Relaxed structures from a DFT study of these cases:
- a Si dangling bond (backed by two Ge and one Si) with N in place of the Si near the interface of HfO2/SiO2 on Si0.75Ge0.25(001) strained to Si
- a Si dangling bond (backed by two Ge and one Si) near the interface of HfO2/SiO2 on Si0.75Ge0.25(001) strained to Si

They can include metastable forms and reference structures, such as a clean host or a free molecule. Learned potentials proposed many of the starting structures, and made any amorphous part.

A periodic cell (Ge22H3Hf33NO130Si99, charge +1, net moment 1 μB), relaxed in r2SCAN:
288
Lattice="10.8885 0 0 0 10.8885 0 1.0626 -0.3853 38.1647" pbc="T T T"
O 2.738 2.791 0.161
O 8.353 8.026 0.194
Si 9.46 9.229 0.219
Si 1.475 1.772 0.306
Si 3.982 3.858 0.253
Si 1.98 7.043 0.271
Si 4.061 9.357 0.271
Si 7.261 6.836 0.36
Si 7.723 2.056 0.641
N 8.937 3.334 0.911
Ge 2.77 0.045 1.526
Si 0.229 8.092 1.507
Si 8.488 0.047 1.622
Si 5.665 2.783 1.607
Ge 8.329 5.059 1.634
Ge 5.597 8.079 1.598
Ge 10.642 2.74 1.665
Si 2.996 5.49 1.661
Si 4.272 1.342 2.892
Ge 1.399 4.168 2.904
Si 9.778 6.648 2.871
Ge 6.971 9.584 2.914
Si 1.493 9.488 2.965
Si 4.29 6.781 3.106
Si 9.707 1.228 3.212
Si 6.847 4.059 3.178
Ge 2.845 2.698 4.279
Ge 8.357 8.076 4.261
Si 5.569 0 4.354
Si 8.287 2.668 4.447
Si 0.146 5.46 4.438
Si 2.879 8.176 4.371
Si 5.594 5.465 4.526
Si 0.239 10.797 4.473
Si 6.922 1.314 5.748
Si 4.18 4.064 5.734
Si 1.527 6.812 5.733
Si 9.695 9.443 5.717
Si 1.556 1.336 5.787
Si 9.683 4.054 5.78
Si 7.004 6.81 5.808
Si 4.249 9.52 5.762
Ge 8.316 -0.065 7.113
Ge 5.543 2.679 7.122
Si 2.931 0.016 7.161
Si 11.061 2.695 7.151
Ge 2.859 5.439 7.154
Si 8.363 5.442 7.164
Ge 11.024 8.104 7.156
Si 5.624 8.17 7.161
Si 9.695 1.32 8.495
Si 1.5 4.067 8.543
Ge 6.942 4.085 8.512
Si 4.279 6.782 8.521
Ge 1.524 9.533 8.517
Si 4.249 1.339 8.586
Si 9.68 6.763 8.591
Si 6.971 9.499 8.562
Si 5.655 0 9.934
Si 10.995 -0.035 9.906
Ge 8.314 2.659 9.93
Si 2.906 2.762 9.906
Si 5.589 5.434 9.943
Si 11.056 5.415 9.948
Ge 2.922 8.142 9.943
Si 8.323 8.148 9.947
Si 1.511 1.358 11.125
Si 9.658 4.076 11.269
Si 1.526 6.776 11.319
Si 6.946 6.791 11.283
Si 4.335 9.525 11.275
Si 9.658 9.511 11.349
Si 6.965 1.313 11.393
Si 4.27 4.082 11.357
Ge 2.917 0.071 12.516
Ge 11.018 2.624 12.553
Ge 8.294 5.434 12.704
Si 2.941 5.507 12.705
Si 11.062 8.15 12.682
Si 8.303 -0.054 12.8
Si 5.628 2.704 12.765
Ge 5.647 8.158 12.755
Ge 1.525 4.046 13.879
Si 1.608 9.561 13.882
Si 4.252 1.302 14.072
Si 9.733 1.285 14.07
Si 9.711 6.816 14.072
Si 6.946 4.067 14.174
Si 4.198 6.883 14.19
Ge 7.002 9.493 14.349
Si 2.609 2.484 15.24
Si 10.889 5.185 15.242
Si 0.514 0.148 15.316
Si 8.68 2.933 15.341
Si 3.224 8.745 15.368
Si 5.025 10.396 15.405
Si 5.805 5.733 15.466
Si 8.232 7.804 15.639
O 1.535 1.355 15.732
O 9.786 4.073 15.789
O 7.039 6.722 15.873
H 0.775 5.798 16.339
O 3.043 3.289 16.574
O 8.162 2.158 16.676
O 11.166 10.222 16.718
H 5.272 -0.058 16.809
O 2.45 8.633 16.834
O 5.082 5.407 16.883
O 8.883 8.045 17.123
Si 1.254 9.346 17.705
O 6.477 3.56 18.014
Si 2.583 3.359 18.131
Si 7.847 2.707 18.175
O 1.06 3.96 18.23
O 10.018 5.886 18.155
Si 5.307 4.643 18.289
Si 9.769 7.472 18.376
O 11.201 8.224 18.383
O 9.224 3.447 18.648
O 2.673 1.873 18.728
O 3.822 4.191 18.795
Si 10.496 4.472 18.821
O 1.942 10.25 18.849
O 7.412 1.51 19.138
O 5.945 5.566 19.452
Si 2.059 0.746 19.698
O 8.99 7.726 19.796
O 0.563 1.277 20.056
O 6.661 10.073 20.149
Si 7.523 0.548 20.424
O 10.728 4.728 20.384
O 9.123 0.27 20.583
O 2.928 0.567 21.039
Si 6.396 5.192 20.971
Si 10.381 1.037 21.221
O 7.842 4.532 21.226
Si 9.202 7.995 21.391
Hf 6.002 8.807 21.492
O 5.295 4.16 21.6
O 6.397 6.667 21.666
O 10.384 8.952 21.722
O 7.081 1.214 21.817
O 3.263 5.76 21.827
Hf 9.72 4.467 22.004
O 4.149 8.235 22.034
O 10.029 2.423 22.061
O 9.328 6.584 22.241
O 7.87 8.582 22.222
O 2.867 3.142 22.328
O 1.554 7.694 22.316
Si 3.901 4.368 22.358
O 11.024 0.279 22.503
Si 3.02 7.188 22.533
O 5.389 10.289 22.747
Hf 3.159 1.036 22.955
O 11.301 4.821 23.306
Hf 0.696 9.235 23.283
Hf 7.592 6.649 23.5
O 2.584 9.958 23.451
Hf 6.587 0.856 23.709
O 4.913 1.967 23.75
O 1.594 1.816 23.887
O 3.85 4.606 24.015
O 6.481 5.018 23.981
Hf 10.44 1.543 24.127
O 8.87 4.872 24.112
O 8.416 1.992 24.171
O 3.356 7.215 24.208
O 5.887 7.628 24.193
Hf 1.853 3.832 24.333
Hf 4.44 9.203 24.296
O 11.47 7.835 24.823
Hf 10.44 6.038 24.899
O 8.742 7.464 24.948
O 10.647 10.606 24.9
Hf 5.05 5.932 25.146
O 6.224 10.155 25.062
O 3.72 0.344 25.214
Hf 7.511 3.617 25.18
O 11.011 3.082 25.418
O 1.39 5.487 25.629
O 6.592 1.682 25.712
Hf 4.552 2.211 25.881
O 2.726 3.017 26.057
O 5.596 4.021 26.094
Hf 2.164 7.326 26.173
O 3.725 8.781 26.195
O 6.712 6.282 26.485
O 3.772 6.035 26.671
O 8.61 9.785 26.681
O 9.794 6.005 26.772
Hf 6.824 -0.235 26.927
Hf 8.309 7.604 26.943
O 1.466 0.787 27.014
O 1.292 9.132 27.03
Hf 10.53 10.43 26.954
O 8.007 3.772 27.073
Hf 3.029 10.485 27.065
O 9.936 1.466 27.191
Hf 0.954 2.729 27.317
O 4.705 0.9 27.511
O 6.517 8.82 27.729
Hf 6.526 4.936 28.062
O 1.954 6.914 28.233
O 9.989 7.963 28.172
O 7.284 1.145 28.353
O 10.405 3.928 28.359
Hf 8.894 2.51 28.535
O 2.261 3.805 28.477
O 4.923 3.686 28.624
Hf 3.399 5.492 28.652
O 8.032 6.204 28.723
Hf 9.968 5.871 28.909
O 5.246 6.408 29.021
O 2.78 9.732 29.029
O 10.63 10.35 29.039
Hf 0.845 8.528 29.136
Hf 5.623 1.898 29.364
O 0.941 1.882 29.51
O 7.315 3.476 29.569
Hf 5.817 8.348 29.572
O 5.428 10.487 29.81
O 3.758 1.514 30.055
O 11.078 6.958 30.275
O 9.292 1.89 30.438
Hf 2.386 2.976 30.35
O 2.932 5.123 30.54
O 7.434 8.327 30.566
Hf 10.912 0.507 30.748
Hf 3.625 10.369 30.672
O 9.561 4.681 30.878
O 0.929 9.377 31.049
O 4.431 8.485 31.058
O 5.884 2.487 31.411
Hf 7.957 3.239 31.558
O 1.975 0.864 31.738
O 1.088 3.701 31.8
Si 10.612 4.529 32.084
Si 7.749 8.441 32.147
O 3.539 3.387 32.235
O 7.074 4.929 32.196
Hf 11.187 7.885 32.298
O 2.417 7.228 32.419
O 9.196 7.832 32.392
O 9.923 0.128 32.471
Hf 2.549 5.195 32.601
O 7.522 9.956 32.647
Si 4.86 2.593 32.681
O 7.842 1.723 32.822
O 11.271 5.832 32.759
O 6.51 7.598 32.896
O 3.213 9.843 32.869
Si 2.757 0.486 33.134
O 4.276 1.115 33.054
O 4.739 5.947 33.096
Hf 4.073 7.966 33.118
Si 8.474 0.288 33.171
O 9.799 3.63 33.199
Si 6.391 5.945 33.21
O 5.469 3.286 34.034
O 11.217 8.752 34.097
O 1.899 0.831 34.421
O 2.434 5.184 34.57
O 7.233 5.838 34.607
O 8.389 0.19 34.817
Si 10.024 3.527 34.856
O 3.432 7.594 34.982
O 11.514 2.937 35.265
O 8.751 2.706 35.363
O 9.745 5.018 35.396
O 9.25 7.528 35.401
O 3.511 2.508 35.511
Si 10.765 8.159 35.515
Si 1.954 1.984 35.562
Si 5.137 2.784 35.56
Si 8.524 6.09 35.561
Si 2.437 6.438 35.581
Si 7.91 1.392 35.789
O 6.271 1.605 35.786
O 11.831 7 35.884
O 5.386 3.791 36.829
O 10.788 9.196 36.805
O 1.823 1.25 37.002
O 2.822 5.836 37.056
O 7.882 5.953 37.05
H 5.785 9.566 37.244
O 8.409 1.131 37.303
O 4.002 7.889 37.959

A periodic cell (Ge22H3Hf33NO130Si99), relaxed in HSE06:
288
Lattice="10.8885 0 0 0 10.8885 0 1.0626 -0.3853 38.1647" pbc="T T T"
O 2.736 2.781 0.172
O 8.35 8.02 0.207
Si 9.46 9.22 0.247
Si 1.475 1.763 0.334
Si 3.982 3.842 0.281
Si 1.977 7.044 0.295
Si 4.051 9.351 0.293
Si 7.261 6.832 0.39
Si 7.72 2.05 0.671
N 8.931 3.329 0.934
Si 0.223 8.082 1.521
Ge 2.767 0.04 1.551
Si 8.488 0.042 1.631
Si 5.663 2.774 1.624
Ge 5.591 8.074 1.616
Ge 10.632 2.736 1.678
Ge 8.325 5.047 1.656
Si 2.995 5.483 1.665
Si 4.272 1.337 2.915
Ge 1.393 4.161 2.915
Si 9.771 6.641 2.89
Ge 6.968 9.583 2.929
Si 1.486 9.479 2.983
Si 4.285 6.77 3.122
Si 9.706 1.219 3.226
Si 6.84 4.053 3.196
Ge 2.841 2.694 4.277
Ge 8.351 8.073 4.261
Si 5.565 -0.006 4.36
Si 8.283 2.659 4.449
Si 0.146 5.455 4.442
Si 2.875 8.168 4.377
Si 5.591 5.462 4.538
Si 0.238 10.792 4.484
Si 4.174 4.058 5.74
Si 1.523 6.808 5.741
Si 9.69 9.438 5.723
Si 1.557 1.333 5.793
Si 6.918 1.309 5.755
Si 9.68 4.048 5.782
Si 7.003 6.809 5.816
Si 4.245 9.514 5.768
Ge 8.314 -0.068 7.105
Ge 5.537 2.674 7.113
Si 11.058 2.691 7.147
Ge 2.858 5.437 7.147
Ge 11.02 8.1 7.15
Si 2.931 0.013 7.158
Si 8.363 5.439 7.159
Si 5.621 8.167 7.16
Si 9.694 1.317 8.494
Si 1.496 4.065 8.538
Ge 6.937 4.082 8.508
Si 4.276 6.78 8.522
Ge 1.521 9.531 8.516
Si 4.247 1.337 8.585
Si 9.679 6.758 8.59
Si 6.969 9.498 8.559
Si 5.654 -0.002 9.922
Si 10.993 -0.035 9.889
Ge 8.311 2.658 9.91
Si 2.903 2.762 9.892
Si 5.587 5.433 9.924
Si 11.055 5.412 9.937
Ge 2.921 8.142 9.929
Si 8.321 8.146 9.932
Si 1.507 1.359 11.111
Si 4.268 4.084 11.341
Si 9.655 4.073 11.257
Si 1.524 6.775 11.308
Si 6.941 6.792 11.267
Si 4.333 9.527 11.268
Si 9.658 9.511 11.334
Si 6.964 1.313 11.381
Ge 2.919 0.075 12.487
Ge 11.012 2.623 12.524
Si 5.623 2.704 12.741
Ge 8.292 5.44 12.67
Si 2.945 5.511 12.685
Ge 5.646 8.157 12.73
Si 11.061 8.151 12.66
Si 8.303 -0.055 12.778
Ge 1.527 4.044 13.854
Si 1.609 9.564 13.859
Si 9.705 6.819 14.049
Si 4.25 1.303 14.051
Si 9.73 1.286 14.052
Si 6.945 4.073 14.142
Si 4.204 6.883 14.176
Ge 7.003 9.489 14.326
Si 2.609 2.481 15.209
Si 10.877 5.181 15.198
Si 0.517 0.153 15.28
Si 8.671 2.939 15.3
Si 3.23 8.748 15.331
Si 5.816 5.734 15.436
Si 5.024 10.391 15.368
Si 8.23 7.805 15.612
O 1.536 1.355 15.706
O 9.773 4.076 15.757
O 7.041 6.724 15.864
H 0.748 5.786 16.311
O 8.148 2.18 16.649
O 3.034 3.279 16.556
O 11.175 10.236 16.694
H 5.265 -0.066 16.775
O 2.462 8.648 16.81
O 5.11 5.386 16.863
O 8.883 8.044 17.106
Si 1.265 9.359 17.666
Si 7.855 2.708 18.148
Si 2.579 3.366 18.103
O 6.47 3.538 18.052
O 1.063 3.974 18.224
O 10.034 5.905 18.163
Si 5.308 4.636 18.27
Si 9.78 7.491 18.349
O 11.209 8.245 18.357
O 9.222 3.465 18.623
O 2.658 1.892 18.729
O 3.819 4.196 18.769
Si 10.498 4.481 18.8
O 1.946 10.258 18.827
O 7.463 1.497 19.117
O 5.934 5.56 19.446
Si 2.051 0.748 19.674
O 9.018 7.749 19.785
O 11.44 1.259 20.05
O 6.66 10.081 20.138
Si 7.526 0.552 20.411
O 10.712 4.708 20.372
O 9.117 0.258 20.616
O 2.916 0.581 21.021
Si 6.382 5.191 20.961
Si 10.383 1.031 21.221
O 7.823 4.539 21.243
Si 9.202 7.99 21.381
Hf 6 8.801 21.463
O 5.279 4.17 21.602
O 6.378 6.664 21.659
O 7.064 1.221 21.797
O 3.252 5.773 21.838
O 10.366 8.945 21.771
Hf 9.712 4.466 21.989
O 4.155 8.241 22.046
O 10.032 2.416 22.062
O 9.32 6.577 22.226
O 7.857 8.561 22.199
O 2.857 3.161 22.335
O 1.562 7.715 22.322
Si 3.891 4.383 22.362
O 11.036 0.282 22.503
Si 3.022 7.202 22.541
O 5.421 10.267 22.744
Hf 3.138 1.047 22.931
O 11.28 4.814 23.311
Hf 0.702 9.246 23.294
O 2.598 9.973 23.447
Hf 7.583 6.644 23.485
Hf 6.584 0.86 23.688
O 4.893 1.944 23.735
O 1.589 1.831 23.878
O 3.846 4.614 24.015
O 6.476 5.02 23.992
Hf 10.441 1.555 24.118
O 8.859 4.877 24.11
O 8.411 1.997 24.168
O 3.356 7.226 24.212
O 5.886 7.619 24.207
Hf 1.847 3.842 24.338
Hf 4.449 9.208 24.294
O 11.467 7.843 24.829
Hf 10.431 6.045 24.893
O 8.733 7.452 24.941
O 10.651 10.626 24.904
O 6.225 10.168 25.062
O 3.717 0.342 25.234
Hf 7.504 3.622 25.185
Hf 5.05 5.93 25.157
O 11.014 3.077 25.423
O 1.382 5.498 25.618
O 6.581 1.693 25.689
Hf 4.544 2.2 25.866
O 2.721 3.02 26.053
O 5.59 4.02 26.099
Hf 2.163 7.331 26.177
O 3.717 8.787 26.193
O 6.709 6.283 26.497
O 3.764 6.042 26.675
O 8.618 9.786 26.681
O 9.791 6.014 26.77
Hf 6.834 -0.228 26.922
Hf 8.313 7.6 26.942
O 1.471 0.788 27.028
O 1.294 9.138 27.04
Hf 10.538 10.443 26.958
O 7.996 3.773 27.08
Hf 3.032 10.484 27.078
O 9.945 1.473 27.21
Hf 0.954 2.728 27.325
O 4.708 0.914 27.51
O 6.527 8.838 27.736
Hf 6.528 4.943 28.073
O 1.955 6.917 28.234
O 9.991 7.956 28.177
O 7.28 1.158 28.343
O 10.403 3.934 28.359
Hf 8.892 2.519 28.544
O 2.263 3.805 28.482
O 4.929 3.705 28.647
Hf 3.401 5.493 28.659
O 8.036 6.208 28.722
Hf 9.972 5.879 28.911
O 5.241 6.424 29.022
O 2.785 9.734 29.045
O 10.635 10.348 29.039
Hf 0.844 8.53 29.142
Hf 5.623 1.904 29.369
O 0.941 1.888 29.525
O 7.318 3.477 29.58
Hf 5.819 8.362 29.579
O 5.429 10.498 29.808
O 3.761 1.522 30.059
O 11.079 6.957 30.273
O 9.286 1.884 30.436
Hf 2.388 2.983 30.359
O 2.926 5.118 30.54
O 7.429 8.338 30.579
Hf 3.634 10.381 30.686
Hf 10.909 0.505 30.753
O 9.572 4.667 30.898
O 4.448 8.506 31.072
O 0.91 9.375 31.052
O 5.89 2.485 31.422
Hf 7.961 3.239 31.573
O 1.976 0.854 31.743
O 1.101 3.703 31.815
Si 10.624 4.523 32.103
O 3.552 3.396 32.232
O 7.082 4.926 32.219
Si 7.758 8.445 32.156
Hf 11.192 7.885 32.316
O 2.432 7.23 32.423
O 9.204 7.838 32.382
O 9.925 0.136 32.475
Hf 2.56 5.2 32.613
Si 4.862 2.592 32.69
O 7.535 9.956 32.658
O 7.855 1.72 32.823
O 11.286 5.832 32.755
O 6.529 7.599 32.908
O 3.217 9.846 32.872
O 4.269 1.113 33.037
Si 2.755 0.485 33.142
O 4.759 5.96 33.106
Hf 4.083 7.969 33.136
Si 8.483 0.29 33.185
O 9.823 3.63 33.223
Si 6.408 5.95 33.231
O 5.462 3.271 34.047
O 11.205 8.745 34.109
O 1.901 0.832 34.426
O 2.453 5.2 34.573
O 7.245 5.842 34.624
O 8.393 0.188 34.825
Si 10.04 3.518 34.883
O 3.443 7.6 34.986
O 11.53 2.93 35.285
O 8.774 2.683 35.366
O 9.743 5.002 35.42
O 9.261 7.511 35.408
O 3.519 2.486 35.514
Si 10.769 8.154 35.536
Si 1.964 1.968 35.587
Si 5.142 2.768 35.581
Si 8.53 6.082 35.592
Si 2.452 6.445 35.598
Si 7.92 1.384 35.811
O 6.283 1.596 35.781
O 11.843 6.999 35.872
O 5.388 3.765 36.847
O 10.792 9.178 36.824
O 1.839 1.229 37.015
O 2.827 5.849 37.065
O 7.886 5.953 37.071
O 8.407 1.136 37.321
H 5.774 9.559 37.263
O 3.988 7.895 37.971

A periodic cell (Ge22H3Hf33NO130Si99, charge +1, net moment 1 μB), relaxed in HSE06:
288
Lattice="10.8885 0 0 0 10.8885 0 1.0626 -0.3853 38.1647" pbc="T T T"
O 2.735 2.784 0.192
O 8.355 8.021 0.226
Si 9.461 9.221 0.234
Si 1.475 1.763 0.323
Si 3.98 3.845 0.27
Si 1.98 7.044 0.278
Si 4.057 9.356 0.281
Si 7.263 6.832 0.377
Si 7.722 2.054 0.66
N 8.934 3.331 0.935
Ge 2.769 0.041 1.542
Si 0.229 8.084 1.517
Si 8.489 0.043 1.63
Si 5.664 2.778 1.624
Ge 8.326 5.047 1.647
Ge 5.593 8.075 1.606
Ge 10.633 2.735 1.672
Si 2.994 5.486 1.664
Si 4.273 1.337 2.904
Ge 1.392 4.166 2.904
Si 9.778 6.639 2.874
Ge 6.968 9.582 2.919
Si 1.49 9.481 2.975
Si 4.287 6.774 3.112
Si 9.706 1.22 3.221
Si 6.843 4.054 3.191
Ge 2.84 2.696 4.277
Ge 8.356 8.069 4.26
Si 5.567 -0.005 4.36
Si 8.286 2.662 4.449
Si 0.143 5.454 4.443
Si 2.878 8.171 4.374
Si 5.591 5.462 4.534
Si 0.239 10.791 4.48
Si 6.921 1.31 5.747
Si 4.176 4.06 5.732
Si 1.526 6.808 5.73
Si 9.693 9.437 5.714
Si 1.556 1.333 5.789
Si 9.681 4.048 5.781
Si 7.003 6.808 5.81
Si 4.247 9.516 5.764
Ge 8.315 -0.07 7.11
Ge 5.539 2.676 7.119
Si 11.059 2.692 7.149
Si 2.932 0.014 7.159
Ge 2.856 5.435 7.152
Si 8.363 5.439 7.162
Ge 11.021 8.099 7.154
Si 5.623 8.167 7.16
Si 9.695 1.316 8.489
Si 1.496 4.063 8.54
Ge 6.939 4.082 8.506
Si 4.279 6.779 8.515
Ge 1.523 9.531 8.511
Si 4.247 1.336 8.584
Si 9.678 6.758 8.588
Si 6.969 9.496 8.559
Si 5.654 -0.002 9.928
Si 10.991 -0.038 9.898
Ge 8.312 2.655 9.923
Si 2.905 2.76 9.898
Si 5.586 5.432 9.935
Si 11.056 5.412 9.942
Ge 2.922 8.14 9.937
Si 8.322 8.145 9.938
Si 1.509 1.356 11.11
Si 4.268 4.081 11.347
Si 9.657 4.074 11.258
Si 1.524 6.774 11.31
Si 6.943 6.79 11.269
Si 4.337 9.522 11.266
Si 9.656 9.508 11.338
Si 6.963 1.309 11.387
Ge 2.917 0.071 12.502
Ge 11.015 2.619 12.54
Ge 8.29 5.435 12.689
Si 2.944 5.51 12.692
Si 11.06 8.147 12.668
Ge 5.648 8.155 12.745
Si 8.302 -0.059 12.786
Si 5.624 2.703 12.752
Ge 1.526 4.047 13.859
Si 1.607 9.557 13.864
Si 4.25 1.301 14.057
Si 9.729 1.28 14.055
Si 9.706 6.817 14.055
Si 6.942 4.067 14.155
Si 4.2 6.883 14.18
Ge 7.004 9.489 14.335
Si 2.606 2.483 15.223
Si 10.879 5.18 15.215
Si 0.515 0.146 15.294
Si 8.671 2.93 15.318
Si 3.225 8.746 15.345
Si 5.024 10.392 15.381
Si 5.81 5.732 15.453
Si 8.233 7.802 15.628
O 1.531 1.355 15.697
O 9.775 4.071 15.75
O 7.041 6.722 15.853
H 0.754 5.786 16.322
O 3.029 3.283 16.56
O 8.155 2.165 16.657
O 11.177 10.228 16.697
H 5.27 -0.067 16.786
O 2.458 8.644 16.814
O 5.097 5.399 16.87
O 8.885 8.041 17.11
Si 1.264 9.355 17.683
O 6.476 3.552 18.011
Si 2.576 3.364 18.116
Si 7.851 2.709 18.157
O 1.061 3.974 18.223
O 10.033 5.898 18.154
Si 5.31 4.637 18.277
Si 9.779 7.482 18.363
O 11.208 8.236 18.358
O 9.223 3.462 18.616
O 2.655 1.883 18.721
O 3.823 4.189 18.77
Si 10.496 4.479 18.81
O 1.948 10.258 18.83
O 7.434 1.512 19.126
O 5.941 5.554 19.446
Si 2.052 0.748 19.686
O 9.012 7.742 19.786
O 11.441 1.259 20.05
O 6.657 10.082 20.135
Si 7.52 0.552 20.414
O 10.711 4.714 20.375
O 9.116 0.269 20.591
O 2.922 0.581 21.024
Si 6.385 5.193 20.968
Si 10.377 1.033 21.22
O 7.826 4.536 21.236
Si 9.201 7.992 21.385
Hf 5.997 8.807 21.472
O 5.28 4.172 21.6
O 6.383 6.669 21.656
O 7.069 1.216 21.803
O 3.252 5.772 21.835
O 10.371 8.946 21.754
Hf 9.709 4.467 22
O 4.153 8.24 22.034
O 10.029 2.419 22.057
O 9.317 6.579 22.226
O 7.86 8.569 22.201
O 2.861 3.159 22.335
O 1.561 7.714 22.317
Si 3.891 4.383 22.363
O 11.022 0.28 22.5
Si 3.022 7.202 22.537
O 5.411 10.274 22.746
Hf 3.143 1.047 22.941
O 11.281 4.816 23.31
Hf 0.7 9.245 23.29
O 2.594 9.972 23.445
Hf 7.583 6.65 23.491
Hf 6.584 0.86 23.696
O 4.897 1.951 23.74
O 1.586 1.83 23.874
O 3.845 4.616 24.015
O 6.477 5.025 23.989
Hf 10.439 1.554 24.119
O 8.86 4.878 24.107
O 8.41 2 24.167
O 3.356 7.228 24.209
O 5.885 7.625 24.201
Hf 1.847 3.842 24.337
Hf 4.444 9.21 24.296
O 11.466 7.842 24.825
Hf 10.431 6.045 24.895
O 8.736 7.455 24.942
O 10.65 10.625 24.902
O 6.222 10.169 25.064
O 3.715 0.345 25.228
Hf 7.503 3.624 25.185
Hf 5.049 5.932 25.154
O 11.013 3.079 25.42
O 1.383 5.498 25.618
O 6.582 1.693 25.693
Hf 4.544 2.205 25.869
O 2.719 3.02 26.051
O 5.59 4.023 26.097
Hf 2.161 7.332 26.175
O 3.715 8.789 26.192
O 6.708 6.283 26.493
O 3.764 6.044 26.673
O 8.617 9.787 26.68
O 9.79 6.012 26.77
Hf 6.832 -0.231 26.924
Hf 8.311 7.602 26.943
O 1.468 0.79 27.026
O 1.291 9.138 27.037
Hf 10.536 10.444 26.956
O 7.994 3.773 27.08
Hf 3.029 10.487 27.075
O 9.942 1.475 27.206
Hf 0.951 2.73 27.322
O 4.705 0.914 27.509
O 6.529 8.833 27.736
Hf 6.526 4.943 28.07
O 1.95 6.916 28.232
O 9.989 7.954 28.177
O 7.278 1.156 28.345
O 10.401 3.932 28.361
Hf 8.889 2.518 28.541
O 2.262 3.804 28.481
O 4.927 3.702 28.642
Hf 3.398 5.493 28.654
O 8.034 6.208 28.722
Hf 9.969 5.879 28.908
O 5.238 6.421 29.021
O 2.781 9.732 29.039
O 10.633 10.348 29.037
Hf 0.843 8.53 29.137
Hf 5.621 1.904 29.364
O 0.94 1.886 29.527
O 7.314 3.475 29.578
Hf 5.82 8.358 29.577
O 5.424 10.49 29.802
O 3.761 1.519 30.063
O 11.076 6.96 30.276
O 9.281 1.882 30.436
Hf 2.388 2.981 30.356
O 2.925 5.118 30.539
O 7.43 8.34 30.581
Hf 10.907 0.505 30.749
Hf 3.63 10.376 30.678
O 9.569 4.663 30.903
O 0.913 9.376 31.049
O 4.446 8.502 31.071
O 5.891 2.48 31.423
Hf 7.959 3.236 31.566
O 1.976 0.854 31.745
O 1.102 3.703 31.814
Si 10.625 4.521 32.102
O 3.553 3.397 32.232
O 7.083 4.924 32.221
Si 7.757 8.449 32.156
Hf 11.19 7.882 32.303
O 2.431 7.231 32.424
O 9.202 7.842 32.391
O 9.926 0.134 32.476
Hf 2.559 5.201 32.604
Si 4.862 2.592 32.686
O 7.532 9.959 32.664
O 7.858 1.726 32.834
O 11.285 5.832 32.755
O 6.527 7.6 32.908
O 3.221 9.847 32.873
Si 2.757 0.485 33.139
O 4.269 1.119 33.053
O 4.758 5.96 33.108
Hf 4.084 7.97 33.126
Si 8.484 0.291 33.182
O 9.83 3.627 33.229
Si 6.407 5.951 33.225
O 5.463 3.273 34.046
O 11.214 8.74 34.107
O 1.904 0.832 34.428
O 2.447 5.198 34.571
O 7.245 5.844 34.623
O 8.398 0.19 34.827
Si 10.045 3.521 34.881
O 3.445 7.602 34.988
O 11.533 2.932 35.295
O 8.781 2.689 35.383
O 9.747 5.006 35.423
O 9.264 7.514 35.419
O 3.522 2.486 35.531
Si 10.775 8.152 35.528
Si 1.965 1.97 35.58
Si 5.144 2.768 35.573
Si 8.533 6.083 35.58
Si 2.453 6.447 35.586
Si 7.924 1.388 35.803
O 6.287 1.602 35.79
O 11.849 7.005 35.893
O 5.388 3.766 36.847
O 10.79 9.181 36.822
O 1.838 1.23 37.015
O 2.834 5.845 37.059
O 7.888 5.953 37.066
O 8.405 1.133 37.322
H 5.78 9.565 37.254
O 3.993 7.897 37.976
